Relaxed crystal structures

Ba6Mn5O16 (Cmce), relaxed in r2SCAN+U:
{"group": "Cmce", "cell": {"a": 5.716, "b": 13.167, "c": 20.07}, "sites": [["Ba", "8f", 0, 0.0838, 0.322], ["Ba", "8f", 0, 0.1239, 0.8363], ["Ba", "8f", 0, 0.1452, 0.5222], ["Mn", "4a", 0, 0, 0], ["Mn", "8f", 0, 0.121, 0.0928], ["Mn", "8f", 0, 0.2543, 0.6885], ["O", "8e", 0.25, 0.2399, 0.25], ["O", "8f", 0, 0.0891, 0.1841], ["O", "8f", 0, 0.1169, 0.684], ["O", "8f", 0, 0.1451, 0.9983], ["O", "16g", 0.2164, 0.2241, 0.1151], ["O", "16g", 0.2232, 0.0183, 0.069]]}
